Relaxed structures from a DFT study of the etch step (*Si)2(*SiH)SiH + H2O(g) → (*Si)2SiH(OH) + *SiH2 (H2O breaking the Si-Si dimer bond) on Si(100)-(2×1), with one H on each dimer atom

They can include metastable forms and reference structures, such as a clean host or a free molecule. Learned potentials proposed many of the starting structures, and made any amorphous part.

A slab (H26OSi56), relaxed in r2SCAN+rVV10 with the first 32 atoms held:
83
Lattice="10.8715 0 0 0 10.8715 0 0 0 25" pbc="T T F"
H 0.806 0.806 6.005
H 6.239 0.804 6
H 1.912 1.912 6.005
H 7.35 1.914 6
H 3.524 3.524 6.005
H 8.957 3.522 6
H 4.63 4.63 6.005
H 10.068 4.632 6
H 0.804 6.239 6
H 6.242 6.242 6.005
H 7.348 7.348 6.005
H 1.914 7.35 6
H 3.522 8.957 6
H 8.959 8.959 6.005
H 4.632 10.068 6
H 10.066 10.066 6.005
Si 0 0 6.928
Si 5.436 0 6.928
Si 2.718 2.718 6.928
Si 8.154 2.718 6.928
Si 0 5.436 6.928
Si 5.436 5.436 6.928
Si 2.718 8.154 6.928
Si 8.154 8.154 6.928
Si 4.077 1.359 8.287
Si 9.513 1.359 8.287
Si 1.359 4.077 8.287
Si 6.795 4.077 8.287
Si 4.077 6.795 8.287
Si 9.513 6.795 8.287
Si 1.359 9.513 8.287
Si 6.795 9.513 8.287
Si 8.131 0.023 9.643
Si 5.458 2.695 9.643
Si 10.849 2.742 9.644
Si 8.177 5.413 9.644
Si 2.694 5.459 9.643
Si 0.023 8.13 9.643
Si 5.413 8.177 9.643
Si 2.741 10.848 9.643
Si 1.36 1.36 10.918
Si 4.075 4.076 10.917
Si 6.796 6.796 10.917
Si 9.512 9.511 10.917
Si 6.796 1.36 11.081
Si 9.518 4.082 11.084
Si 1.355 6.791 11.085
Si 4.075 9.51 11.083
Si 2.714 2.722 12.236
Si 5.434 5.437 12.23
Si 8.157 8.15 12.236
Si 0.002 10.87 12.23
Si 5.436 0 12.479
Si 8.157 2.721 12.479
Si 0 5.436 12.496
Si 2.714 8.15 12.484
Si 9.586 1.281 13.718
Si 4.004 1.435 13.718
Si 1.439 4.006 13.738
Si 6.717 4.15 13.718
Si 4.148 6.714 13.724
Si 9.441 6.875 13.737
Si 6.87 9.44 13.718
Si 1.278 9.584 13.724
Si 2.221 0.495 14.936
Si 0.519 2.193 14.927
Si 4.933 3.221 14.939
Si 7.629 5.955 14.926
Si 5.931 7.657 14.937
Si 8.657 10.369 14.939
Si 3.234 4.924 14.954
Si 10.36 8.669 14.954
H 2.592 0.125 16.335
H 0.144 2.541 16.337
H 5.32 2.839 16.33
H 7.978 5.58 16.336
H 5.562 8.028 16.335
H 8.275 10.755 16.331
H 2.882 5.294 16.355
O 0.052 5.488 16.443
H 10.729 8.317 16.354
H 0.202 4.564 16.672
H 9.996 5.638 16.658

A slab (H26OSi56), relaxed in r2SCAN+rVV10 with the first 32 atoms held:
83
Lattice="10.8715 0 0 0 10.8715 0 0 0 25" pbc="T T F"
H 0.806 0.806 6.005
H 6.239 0.804 6
H 1.912 1.912 6.005
H 7.35 1.914 6
H 3.524 3.524 6.005
H 8.957 3.522 6
H 4.63 4.63 6.005
H 10.068 4.632 6
H 0.804 6.239 6
H 6.242 6.242 6.005
H 7.348 7.348 6.005
H 1.914 7.35 6
H 3.522 8.957 6
H 8.959 8.959 6.005
H 4.632 10.068 6
H 10.066 10.066 6.005
Si 0 0 6.928
Si 5.436 0 6.928
Si 2.718 2.718 6.928
Si 8.154 2.718 6.928
Si 0 5.436 6.928
Si 5.436 5.436 6.928
Si 2.718 8.154 6.928
Si 8.154 8.154 6.928
Si 4.077 1.359 8.287
Si 9.513 1.359 8.287
Si 1.359 4.077 8.287
Si 6.795 4.077 8.287
Si 4.077 6.795 8.287
Si 9.513 6.795 8.287
Si 1.359 9.513 8.287
Si 6.795 9.513 8.287
Si 8.129 0.024 9.642
Si 5.457 2.695 9.643
Si 10.85 2.741 9.644
Si 8.178 5.412 9.643
Si 2.695 5.457 9.643
Si 0.024 8.129 9.642
Si 5.412 8.178 9.643
Si 2.741 10.85 9.644
Si 1.362 1.362 10.921
Si 4.076 4.076 10.919
Si 6.795 6.795 10.914
Si 9.511 9.511 10.912
Si 6.792 1.359 11.084
Si 9.515 4.077 11.085
Si 1.359 6.792 11.084
Si 4.077 9.515 11.085
Si 2.719 2.72 12.244
Si 5.436 5.436 12.229
Si 8.153 8.153 12.23
Si 10.87 10.87 12.225
Si 5.433 0.003 12.49
Si 8.15 2.72 12.48
Si 0.003 5.433 12.49
Si 2.72 8.15 12.48
Si 9.583 1.279 13.714
Si 4.006 1.443 13.742
Si 1.444 4.006 13.742
Si 6.713 4.151 13.721
Si 4.151 6.712 13.721
Si 9.434 6.87 13.723
Si 6.87 9.434 13.723
Si 1.279 9.583 13.713
Si 2.203 0.499 14.932
Si 0.5 2.203 14.931
Si 7.643 5.94 14.938
Si 5.94 7.643 14.938
Si 10.364 8.66 14.939
Si 8.661 10.363 14.939
Si 4.934 3.234 14.966
Si 3.233 4.936 14.968
H 2.562 0.087 16.326
H 0.089 2.562 16.326
H 5.363 2.853 16.341
H 2.853 5.364 16.342
H 8.021 5.564 16.333
H 5.564 8.021 16.333
H 10.746 8.287 16.334
H 8.287 10.745 16.334
O 2.789 2.79 17.523
H 3.005 1.859 17.635
H 1.831 2.82 17.609

A slab (H26OSi56), relaxed in r2SCAN+rVV10 with the first 32 atoms held:
83
Lattice="10.8715 0 0 0 10.8715 0 0 0 25" pbc="T T F"
H 0.806 0.806 6.005
H 6.239 0.804 6
H 1.912 1.912 6.005
H 7.35 1.914 6
H 3.524 3.524 6.005
H 8.957 3.522 6
H 4.63 4.63 6.005
H 10.068 4.632 6
H 0.804 6.239 6
H 6.242 6.242 6.005
H 7.348 7.348 6.005
H 1.914 7.35 6
H 3.522 8.957 6
H 8.959 8.959 6.005
H 4.632 10.068 6
H 10.066 10.066 6.005
Si 0 0 6.928
Si 5.436 0 6.928
Si 2.718 2.718 6.928
Si 8.154 2.718 6.928
Si 0 5.436 6.928
Si 5.436 5.436 6.928
Si 2.718 8.154 6.928
Si 8.154 8.154 6.928
Si 4.077 1.359 8.287
Si 9.513 1.359 8.287
Si 1.359 4.077 8.287
Si 6.795 4.077 8.287
Si 4.077 6.795 8.287
Si 9.513 6.795 8.287
Si 1.359 9.513 8.287
Si 6.795 9.513 8.287
Si 8.13 0.025 9.642
Si 5.459 2.696 9.643
Si 10.847 2.741 9.643
Si 8.175 5.412 9.644
Si 2.696 5.459 9.643
Si 0.025 8.13 9.642
Si 5.412 8.175 9.644
Si 2.741 10.847 9.643
Si 1.359 1.359 10.914
Si 4.078 4.078 10.919
Si 6.792 6.792 10.921
Si 9.514 9.514 10.912
Si 6.795 1.362 11.084
Si 9.51 4.077 11.085
Si 1.362 6.795 11.084
Si 4.077 9.51 11.085
Si 0 0 12.23
Si 2.717 2.717 12.228
Si 5.434 5.434 12.245
Si 8.155 8.155 12.225
Si 5.433 0.003 12.481
Si 8.15 2.72 12.49
Si 0.003 5.434 12.48
Si 2.721 8.15 12.49
Si 9.591 1.283 13.723
Si 4.002 1.441 13.721
Si 1.441 4.003 13.72
Si 6.711 4.148 13.743
Si 4.148 6.71 13.742
Si 9.441 6.874 13.713
Si 6.875 9.442 13.714
Si 1.284 9.591 13.723
Si 2.212 0.511 14.938
Si 0.51 2.214 14.937
Si 7.655 5.949 14.934
Si 5.952 7.652 14.931
Si 10.365 8.661 14.939
Si 8.662 10.364 14.939
Si 4.919 3.219 14.965
Si 3.217 4.921 14.967
H 2.587 0.136 16.334
H 0.132 2.591 16.333
H 5.299 2.79 16.34
H 2.79 5.301 16.342
H 8.07 5.592 16.327
H 5.591 8.062 16.326
H 10.739 8.28 16.333
H 8.28 10.738 16.334
O 5.362 5.363 17.519
H 5.388 6.322 17.595
H 6.264 5.086 17.707

A slab (H26OSi56), relaxed in r2SCAN+rVV10 with the first 32 atoms held:
83
Lattice="10.8715 0 0 0 10.8715 0 0 0 25" pbc="T T F"
H 0.806 0.806 6.005
H 6.239 0.804 6
H 1.912 1.912 6.005
H 7.35 1.914 6
H 3.524 3.524 6.005
H 8.957 3.522 6
H 4.63 4.63 6.005
H 10.068 4.632 6
H 0.804 6.239 6
H 6.242 6.242 6.005
H 7.348 7.348 6.005
H 1.914 7.35 6
H 3.522 8.957 6
H 8.959 8.959 6.005
H 4.632 10.068 6
H 10.066 10.066 6.005
Si 0 0 6.928
Si 5.436 0 6.928
Si 2.718 2.718 6.928
Si 8.154 2.718 6.928
Si 0 5.436 6.928
Si 5.436 5.436 6.928
Si 2.718 8.154 6.928
Si 8.154 8.154 6.928
Si 4.077 1.359 8.287
Si 9.513 1.359 8.287
Si 1.359 4.077 8.287
Si 6.795 4.077 8.287
Si 4.077 6.795 8.287
Si 9.513 6.795 8.287
Si 1.359 9.513 8.287
Si 6.795 9.513 8.287
Si 8.13 0.023 9.641
Si 5.461 2.692 9.645
Si 10.868 2.734 9.643
Si 8.158 5.42 9.643
Si 2.692 5.461 9.645
Si 0.022 8.131 9.642
Si 5.42 8.158 9.644
Si 2.734 10.867 9.644
Si 4.077 4.076 10.916
Si 9.512 9.514 10.916
Si 1.387 1.387 10.964
Si 9.514 4.077 11.038
Si 6.768 6.767 10.962
Si 4.075 9.512 11.039
Si 6.797 1.355 11.084
Si 1.356 6.798 11.084
Si 0.004 0.005 12.232
Si 8.148 8.15 12.231
Si 2.762 2.76 12.303
Si 5.396 5.391 12.299
Si 8.186 2.727 12.448
Si 10.842 5.428 12.451
Si 2.726 8.183 12.453
Si 5.423 10.842 12.451
Si 9.593 1.288 13.717
Si 4.033 1.395 13.735
Si 1.392 4.026 13.735
Si 6.761 4.118 13.729
Si 4.121 6.75 13.732
Si 9.434 6.871 13.717
Si 6.865 9.436 13.716
Si 1.284 9.593 13.718
Si 2.212 0.504 14.948
Si 7.652 5.938 14.941
Si 5.944 7.644 14.941
Si 10.359 8.668 14.929
Si 8.659 10.367 14.927
Si 0.503 2.209 14.955
Si 2.538 5.599 15.045
Si 5.548 2.609 15.058
H 1.53 6.653 15.385
H 6.538 1.622 15.584
H 4.903 3.258 16.225
H 2.575 0.119 16.344
H 0.117 2.571 16.35
H 8.029 5.578 16.341
H 5.581 8.02 16.343
H 10.717 8.308 16.332
H 8.294 10.731 16.328
O 3.079 4.906 16.446
H 3.538 5.474 17.069

A slab (H26OSi56), relaxed in r2SCAN+rVV10 with the first 32 atoms held:
83
Lattice="10.8715 0 0 0 10.8715 0 0 0 25" pbc="T T F"
H 0.806 0.806 6.006
H 6.239 0.804 6
H 1.912 1.912 6.006
H 7.35 1.914 6
H 3.524 3.524 6.006
H 8.957 3.522 6
H 4.63 4.63 6.006
H 10.068 4.632 6
H 0.804 6.239 6
H 6.242 6.242 6.006
H 7.348 7.348 6.006
H 1.914 7.35 6
H 3.522 8.957 6
H 8.959 8.959 6.006
H 4.632 10.068 6
H 10.066 10.066 6.006
Si 0 0 6.928
Si 5.436 0 6.928
Si 2.718 2.718 6.928
Si 8.154 2.718 6.928
Si 0 5.436 6.928
Si 5.436 5.436 6.928
Si 2.718 8.154 6.928
Si 8.154 8.154 6.928
Si 4.077 1.359 8.287
Si 9.513 1.359 8.287
Si 1.359 4.077 8.287
Si 6.795 4.077 8.287
Si 4.077 6.795 8.287
Si 9.513 6.795 8.287
Si 1.359 9.513 8.287
Si 6.795 9.513 8.287
Si 8.131 0.023 9.641
Si 5.461 2.693 9.645
Si 10.868 2.734 9.644
Si 8.159 5.42 9.644
Si 2.692 5.462 9.645
Si 0.023 8.131 9.642
Si 5.42 8.158 9.643
Si 2.734 10.867 9.644
Si 4.077 4.077 10.915
Si 9.513 9.513 10.915
Si 1.386 1.386 10.962
Si 9.516 4.08 11.039
Si 6.768 6.768 10.962
Si 4.074 9.51 11.039
Si 6.798 1.356 11.083
Si 1.356 6.798 11.085
Si 0.004 0.005 12.231
Si 8.15 8.15 12.231
Si 2.757 2.764 12.299
Si 5.39 5.397 12.299
Si 8.188 2.726 12.448
Si 5.428 10.838 12.448
Si 10.846 5.427 12.455
Si 2.727 8.18 12.455
Si 9.594 1.287 13.717
Si 4.022 1.385 13.723
Si 1.402 4.034 13.741
Si 6.768 4.132 13.722
Si 4.12 6.752 13.741
Si 9.435 6.871 13.718
Si 6.867 9.432 13.717
Si 1.283 9.591 13.718
Si 2.207 0.503 14.949
Si 7.651 5.947 14.949
Si 5.94 7.65 14.95
Si 10.358 8.667 14.932
Si 8.659 10.367 14.927
Si 0.504 2.214 14.95
Si 5.559 2.595 15.02
Si 2.557 5.597 15.083
H 1.535 6.618 15.449
H 6.534 1.62 15.589
H 4.934 3.219 16.225
H 2.579 0.122 16.343
H 0.119 2.571 16.347
H 8.031 5.574 16.343
H 5.583 8.034 16.347
H 10.718 8.307 16.333
H 8.292 10.733 16.327
H 3.78 4.377 16.54
O 3.097 5.057 16.541
